Relaxed surfaces of Ca3V4O13 (C2/c)

Miller indices refer to the conventional cell with roughly a = 13.8 Å, b = 9.3 Å, c = 9.3 Å, beta = 105.3°. A slab's termination, or an adsorbate's site, needn't be the most stable one. Unless it was free, the lattice is the bulk crystal's, which may come from another functional.

A (11-1) slab (12 Ca, 52 O and 16 V atoms), relaxed in r2SCAN:
80
Lattice="8.305 0 0 1.0493 10.9658 0 0 0 26.5014" pbc="T T F"
O 4.612 10.094 7.231
O 5.608 1.046 7.6
O 8.369 0.975 7.671
O 7.111 3.422 7.74
O 3.972 4.575 7.881
O 2.692 2.009 8.067
O 7.204 9.218 8.091
V 5.931 10.477 8.122
V 7.082 1.831 8.208
Ca 6.208 5.341 8.486
Ca 2.32 6.323 8.576
Ca 2.895 10.858 8.631
O 1.672 8.711 8.75
V 3.201 3.375 8.816
O 8.216 6.705 8.772
V 8.36 8.365 9.128
O 4.546 6.95 9.306
O 1.89 4.246 9.489
O 5.36 10.667 9.67
O 7.087 1.682 10.001
O 4.313 2.866 10.152
O 7.038 4.679 10.511
O 0.981 0.106 10.833
O 8.065 8.734 10.764
O 2.41 6.804 10.938
V 4.071 7.158 10.911
V 8.05 1.139 11.379
O 4.217 8.744 11.428
Ca 1.126 4.569 11.609
Ca 6.176 10.038 11.801
V 4.227 2.601 11.88
O 5.015 6.008 11.906
V 6.333 4.845 11.995
Ca 1.814 9.093 12.108
O 0.31 2.446 12.293
O 4.04 1.033 12.406
O 7.082 0.267 12.459
O 2.98 3.454 12.481
O 5.769 3.259 12.56
O 7.586 5.264 12.974
O 1.769 5.702 13.528
O 3.586 7.707 13.941
O 6.374 7.512 14.02
O 2.272 10.699 14.042
O 5.314 9.933 14.095
O 9.044 8.52 14.208
Ca 7.541 1.873 14.394
V 3.022 6.12 14.507
O 4.339 4.958 14.596
V 5.127 8.364 14.621
Ca 3.178 0.928 14.7
Ca 8.229 6.397 14.893
O 5.137 2.222 15.074
V 1.305 9.827 15.122
V 5.284 3.808 15.591
O 6.944 4.161 15.563
O 1.29 2.232 15.737
O 8.374 10.859 15.668
O 2.317 6.287 15.99
O 5.041 8.1 16.349
O 2.267 9.284 16.501
O 3.994 0.299 16.831
O 7.465 6.72 17.012
O 4.808 4.016 17.195
V 0.994 2.601 17.374
O 1.138 4.261 17.729
V 6.154 7.591 17.685
O 7.683 2.255 17.752
Ca 6.459 0.108 17.87
Ca 7.034 4.643 17.925
Ca 3.147 5.625 18.016
V 2.272 9.135 18.293
V 3.423 0.489 18.38
O 2.15 1.748 18.41
O 6.662 8.956 18.434
O 5.382 6.391 18.62
O 2.243 7.543 18.761
O 0.986 9.991 18.83
O 3.746 9.92 18.902
O 4.742 0.872 19.27

A (100) slab (12 Ca, 52 O and 16 V atoms), relaxed in r2SCAN:
80
Lattice="9.2819 0 0 0 9.3134 0 0 0 26.9815" pbc="T T F"
O 3.72 3.277 7.515
O 8.361 6.036 7.515
O 6.527 4.02 7.656
O 1.886 5.294 7.656
Ca 5.55 1.979 7.851
Ca 0.909 7.334 7.851
O 0.927 1.169 8.303
O 5.568 8.145 8.303
V 3.039 4.441 8.467
V 7.68 4.873 8.467
O 7.46 1.133 8.754
O 2.819 8.18 8.754
O 8.848 3.649 8.976
O 4.207 5.665 8.976
V 8.961 1.85 9.153
V 4.321 7.463 9.153
O 4.581 1.275 9.747
O 9.222 8.039 9.747
O 2.364 3.595 9.94
O 7.005 5.719 9.94
Ca 2.286 0.654 10.255
Ca 6.926 8.66 10.255
O 0.052 1.461 10.759
O 4.693 7.852 10.759
O 5.341 3.617 11.038
O 0.7 5.697 11.038
V 5.015 1.885 11.266
V 0.374 7.428 11.266
V 1.826 4.397 11.446
V 6.467 4.916 11.446
O 6.413 1.108 11.827
O 1.772 8.205 11.827
O 3.645 1.624 12.197
O 7.759 4.223 12.154
O 3.118 5.091 12.154
O 8.286 7.689 12.197
O 1.198 3.318 12.554
O 5.839 5.995 12.554
Ca 8.418 2.115 12.807
Ca 3.777 7.199 12.807
Ca 2.683 2.542 14.175
Ca 7.324 6.771 14.175
O 0.621 1.339 14.427
O 5.262 7.975 14.427
O 3.343 0.434 14.828
O 7.456 3.032 14.784
O 2.815 6.281 14.784
O 7.984 8.879 14.828
O 4.688 3.549 15.155
O 0.047 5.765 15.155
V 9.276 0.259 15.535
V 4.635 9.054 15.535
V 6.087 2.771 15.715
V 1.446 6.542 15.715
O 5.761 1.04 15.944
O 1.12 8.273 15.944
O 1.768 3.196 16.223
O 6.409 6.118 16.223
Ca 8.816 4.003 16.727
Ca 4.175 5.311 16.727
O 8.737 1.062 17.042
O 4.096 8.251 17.042
O 6.521 3.382 17.235
O 1.88 5.931 17.235
V 2.14 2.807 17.828
V 6.781 6.507 17.828
O 2.254 1.008 18.005
O 6.895 8.305 18.005
O 3.642 3.523 18.228
O 8.283 5.79 18.228
V 8.062 0.216 18.514
V 3.421 9.097 18.514
O 0.893 3.488 18.679
O 5.534 5.825 18.679
Ca 5.551 2.678 19.13
Ca 0.911 6.636 19.13
O 4.575 0.637 19.325
O 9.216 8.676 19.325
O 7.382 1.379 19.466
O 2.741 7.934 19.466

A (110) slab (12 Ca, 52 O and 16 V atoms), relaxed in r2SCAN with the first 34 atoms held:
80
Lattice="8.305 0 0 -2.0335 9.0564 0 0 0 30.2301" pbc="T T F"
V 2.994 5.367 11.896
O 5.87 1.832 12.304
O 3.078 1.96 12.26
V 4.324 0.91 12.354
O 4.378 4.596 12.647
O 0.401 1.1 12.704
O 2.469 6.58 12.856
V 6.079 8.613 13.013
O -1.027 7.452 13.318
O 6.997 4.472 13.697
O 4.198 0.175 13.833
V 5.368 4.497 14.134
O 5.07 8.778 14.354
Ca 7.412 2.178 14.553
O 5.082 3.023 14.891
Ca 3.181 7.396 14.94
O 1.233 3.202 15.132
O 5.038 5.854 15.098
Ca 3.091 1.66 15.29
O 1.19 6.033 15.339
Ca -1.14 6.879 15.677
O 1.201 0.279 15.876
V 0.904 4.56 16.096
O 2.074 8.882 16.398
O -0.725 4.585 16.533
O 7.298 1.605 16.912
V 0.192 0.443 17.217
O 3.803 2.477 17.374
O 5.87 7.957 17.526
O 1.893 4.46 17.583
O 0.401 7.225 17.926
V 1.947 8.147 17.876
O 3.194 7.097 17.97
V 3.278 3.689 18.334
O 4.398 2.003 7.5
O 3.981 4.754 7.603
Ca 5.729 0.333 8.129
O 1.904 8.002 8.268
V 3.918 3.314 8.422
Ca 2.104 5.647 8.578
O 5.065 7.711 8.716
O 2.295 3.31 8.97
O 1.766 0.155 9.726
O 6.959 1.418 9.703
V 1.069 8.248 9.751
O 4.987 3.323 9.913
O 0.748 6.657 10.202
V 5.112 6.992 10.204
O 3.566 6.019 10.32
O 6.387 6.006 10.364
V 6.339 2.575 10.709
Ca 1.254 2.183 10.761
O 2.277 8.972 10.873
O -0.686 3.576 10.99
O 5.114 8.092 11.596
O 1.711 4.353 11.659
Ca -0.26 5.657 11.997
Ca 6.531 3.399 18.233
O 1.157 0.964 18.634
O 4.56 4.703 18.571
O 6.958 5.48 19.24
O 3.994 0.084 19.357
V -0.068 6.481 19.522
Ca 5.017 6.873 19.469
O 2.705 3.038 19.91
O -0.116 3.05 19.866
V 1.159 2.065 20.027
O 5.523 2.4 20.028
O 1.285 5.734 20.318
V 5.203 0.809 20.479
O -0.688 7.638 20.527
O 4.505 8.901 20.504
O 3.977 5.746 21.26
O 1.207 1.345 21.514
Ca 4.168 3.41 21.652
V 2.353 5.742 21.808
O 4.367 1.054 21.962
Ca 0.542 8.723 22.101
O 2.29 4.302 22.627
O 1.873 7.053 22.73

A (001) slab (12 Ca, 52 O and 16 V atoms), relaxed in r2SCAN with the first 56 atoms held:
80
Lattice="8.305 0 0 -3.0829 7.7116 0 0 0 35.8292" pbc="T T F"
Ca 3.058 6.072 11.825
O 0.369 3.43 11.986
V 4.292 3.056 12.12
O -1.039 7.667 12.126
O 4.225 1.538 12.997
O 4.165 4.405 13.072
V 3.242 0.08 13.321
O 1.169 6.44 13.279
V -0.225 3.501 13.557
O -1.234 4.852 13.599
O 4.075 6.887 13.807
O 7.098 2.042 13.882
V 7.031 0.525 14.758
O 0.974 3.625 14.752
O 2.649 0.15 14.893
Ca 5.182 5.22 15.053
O 4.47 3.037 15.544
O 5.485 0.435 15.677
Ca 0.861 5.87 15.677
O -0.027 0.458 15.81
Ca 1.736 1.929 16.301
O 3.191 5.407 16.461
V 4.995 1.904 16.596
O -1.266 5.142 16.602
O 3.695 1.52 17.547
O 6.379 2.529 17.472
O 0.693 3.547 17.755
V -0.936 3.983 17.796
V 2.905 5.932 18.033
O 1.276 6.368 18.074
O 1.356 0.683 18.282
O 3.894 7.386 18.357
V 0.057 0.3 19.234
O 3.234 4.773 19.227
O -1.222 4.507 19.368
Ca 3.315 0.274 19.529
O 5.078 1.745 20.019
O -0.434 1.769 20.152
Ca 1.108 4.045 20.152
O -2.501 6.878 20.286
Ca 5.092 4.695 20.776
O 2.402 2.053 20.937
V 6.325 1.679 21.071
O 0.994 6.289 21.077
O 6.259 0.161 21.948
O 6.199 3.028 22.023
O 3.202 5.063 22.23
V 2.193 6.414 22.272
V 1.809 2.124 22.508
O 0.8 3.475 22.55
O 0.826 0.665 22.833
O -2.197 5.51 22.758
O 3.008 2.248 23.703
V -2.323 6.859 23.709
O 1.6 6.485 23.844
Ca -1.09 3.843 24.004
O 1.11 6.622 7.651
V 0.963 7.279 9.087
O 5.133 1.068 9.253
O -0.581 2.28 9.346
O -0.684 7.554 9.463
V 6.452 1.683 10.194
O 1.421 6.112 10.325
Ca 1.293 1.547 10.547
O 3.056 3.119 11.037
O 7.102 0.436 11.112
O 5.821 3.093 11.209
Ca -0.546 5.535 11.208
Ca 2.514 4.38 24.621
O 4.452 6.822 24.62
O 6.255 1.768 24.717
O -1.088 6.796 24.792
Ca 3.759 0.656 25.282
O 0.548 3.803 25.505
V 6.904 0.52 25.635
O 2.653 2.361 26.367
O 2.55 7.635 26.483
O -0.082 1.135 26.576
V 1.006 2.636 26.742
O 0.858 3.293 28.179

A (111) slab (12 Ca, 52 O and 16 V atoms), relaxed in r2SCAN with the first 38 atoms held:
80
Lattice="8.305 0 0 3.1886 12.7564 0 0 0 28.988" pbc="T T F"
O 10.074 10.598 12.12
O 7.473 7.94 12.232
V 9.549 12.143 12.166
O 5.265 9.623 12.271
Ca 4.503 11.918 12.358
O 4.378 2.211 12.475
Ca 3.181 5.826 12.64
O 2.074 7.888 12.921
V 6.463 8.873 13.209
O 6.997 2.738 13.391
Ca 7.165 5.852 13.54
V 5.368 3.02 13.726
O 5.038 4.684 13.688
O 6.266 12.622 13.74
O 9.495 4.972 13.774
O 9.059 12.545 13.851
O 7.446 10.14 14.002
O 5.87 7.821 14.379
V 7.513 11.836 14.442
V 10.252 8.182 14.546
O 3.59 12.198 14.609
O 10.319 9.878 14.986
O 8.706 7.473 15.137
O 5.082 2.291 15.214
O 3.194 7.396 15.248
O 1.233 2.578 15.3
V 9.209 4.243 15.262
Ca 7.412 1.411 15.448
O 7.58 4.524 15.598
V 2.997 11.145 15.779
O 7.386 12.13 16.067
Ca 3.091 1.436 16.348
O 1.893 5.051 16.513
Ca 4.957 8.101 16.63
O 4.195 10.396 16.717
V 8.216 7.875 16.823
O 10.292 12.078 16.756
O 7.691 9.42 16.868
O 5.444 2.579 7.372
O 7.355 12.109 8.359
V 5.388 2.892 8.92
O 5.34 4.69 9.209
O 6.908 7.001 9.52
O 3.85 2.215 9.706
O 6.756 2.322 9.686
V 7.181 11.514 9.819
O 7.759 9.857 9.869
Ca 5.759 8.845 10.162
O 5.536 11.295 10.235
V 6.086 5.8 10.333
Ca 9.195 8.777 11.07
O 8.203 12.377 11.115
V 3.123 2.474 11.245
O 4.849 6.682 11.174
Ca 8.126 2.724 11.36
O 2.514 4.03 11.353
O 7.145 4.984 11.415
O 1.826 1.441 11.495
O 7.67 0.351 11.828
O 6.907 6.911 17.16
O 4.445 5.821 17.493
O 7.431 2.278 17.573
O 3.757 3.232 17.635
Ca 6.45 4.538 17.628
V 3.149 4.788 17.743
O 1.423 0.58 17.814
O 9.562 7.641 17.873
Ca 8.57 11.241 17.918
V 8.491 1.462 18.655
O 3.924 8.723 18.753
Ca 3.701 11.173 18.826
O 10.006 10.161 19.119
V 2.279 8.504 19.169
O 7.82 4.94 19.302
O 2.421 5.047 19.282
O 7.668 0.261 19.468
O 0.931 2.572 19.779
V 9.188 4.37 20.068
O 2.105 7.909 20.629
O 9.132 4.683 21.616

A (111) slab (18 Ca, 78 O and 24 V atoms), relaxed in r2SCAN with the first 36 atoms held:
120
Lattice="8.305 0 0 3.1886 12.7564 0 0 0 34.3992" pbc="T T F"
O 10.319 9.878 14.986
O 8.706 7.473 15.137
O 5.082 2.291 15.214
O 3.194 7.396 15.248
O 1.233 2.578 15.3
V 9.209 4.243 15.262
Ca 7.412 1.411 15.448
O 7.58 4.524 15.598
V 2.997 11.145 15.779
O 7.386 12.13 16.067
Ca 3.091 1.436 16.348
O 1.893 5.051 16.513
Ca 4.957 8.101 16.63
O 4.195 10.396 16.717
V 8.216 7.875 16.823
O 10.292 12.078 16.756
O 7.691 9.42 16.868
O 4.578 5.822 17.168
O 6.916 6.934 17.232
O 3.803 3.336 17.531
O 1.201 0.678 17.643
V 3.278 4.881 17.577
O 7.298 2.361 17.682
Ca 6.536 4.656 17.769
O 9.6 7.706 17.886
Ca 8.403 11.321 18.051
O 4.107 0.626 18.332
V 8.497 1.611 18.621
O 3.914 8.233 18.802
Ca 4.082 11.346 18.951
V 2.285 8.514 19.137
O 10.26 10.178 19.1
O 8.3 5.36 19.151
O 6.412 10.466 19.185
O 2.788 5.283 19.262
O 1.175 2.878 19.413
O 5.611 2.774 7.358
O 7.135 12.169 8.372
V 5.543 3.102 8.902
O 5.619 4.906 9.176
O 3.967 2.49 9.667
O 6.86 2.463 9.693
O 7.165 7.197 9.812
V 7.128 11.58 9.843
O 7.706 9.947 9.864
V 6.252 5.932 10.438
O 5.526 11.305 10.43
Ca 5.722 8.947 10.48
Ca 9.009 8.628 11.003
O 8.188 12.557 11.027
V 3.165 2.674 11.175
O 4.929 6.718 11.231
O 2.521 4.206 11.301
O 1.884 1.605 11.39
Ca 8.159 2.819 11.426
O 7.197 5.052 11.559
O 7.685 0.432 11.782
O 10.001 10.626 11.806
V 9.549 12.205 12.032
O 7.244 8.149 12.331
Ca 4.591 12.182 12.311
O 4.356 2.474 12.482
O 5.013 9.679 12.664
Ca 3.338 5.8 12.752
O 2.014 7.797 12.867
O 7.01 2.767 13.458
V 6.308 8.983 13.464
Ca 7.164 5.938 13.699
O 3.105 0.052 13.776
V 5.383 3.097 13.77
O 9.52 4.964 13.778
O 9.085 12.497 13.776
O 5.092 4.78 13.857
O 7.371 10.231 14.103
V 7.523 11.944 14.432
V 10.256 8.176 14.514
O 5.87 7.803 14.58
O 3.601 12.213 14.633
O 7.893 0.544 19.766
O 5.624 4.953 19.82
V 1.238 4.58 19.885
V 3.971 0.812 19.967
O 4.122 2.526 20.296
O 6.401 7.976 20.543
O 2.408 0.259 20.624
O 1.974 7.792 20.621
V 6.111 9.659 20.629
O 8.389 12.704 20.624
Ca 4.329 6.818 20.7
V 5.186 3.773 20.935
O 4.483 9.99 20.941
O 9.479 4.959 21.532
Ca 8.156 6.956 21.647
O 6.48 3.078 21.735
O 7.138 10.283 21.918
Ca 6.903 0.575 22.089
O 4.249 4.607 22.068
V 1.944 0.551 22.367
O 1.493 2.13 22.593
O 3.809 12.325 22.617
O 4.297 7.705 22.84
Ca 3.335 9.937 22.974
O 9.609 11.151 23.01
O 8.972 8.551 23.098
O 6.564 6.039 23.169
V 8.329 10.083 23.224
O 3.306 0.2 23.372
Ca 2.484 4.128 23.396
Ca 5.772 3.81 23.92
O 5.967 1.452 23.969
V 5.242 6.825 23.961
O 3.788 2.809 24.535
V 4.366 1.177 24.557
O 4.329 5.559 24.587
O 4.634 10.293 24.706
O 7.527 10.266 24.732
O 5.874 7.85 25.223
V 5.951 9.654 25.498
O 4.358 0.587 26.027
O 5.883 9.983 27.041
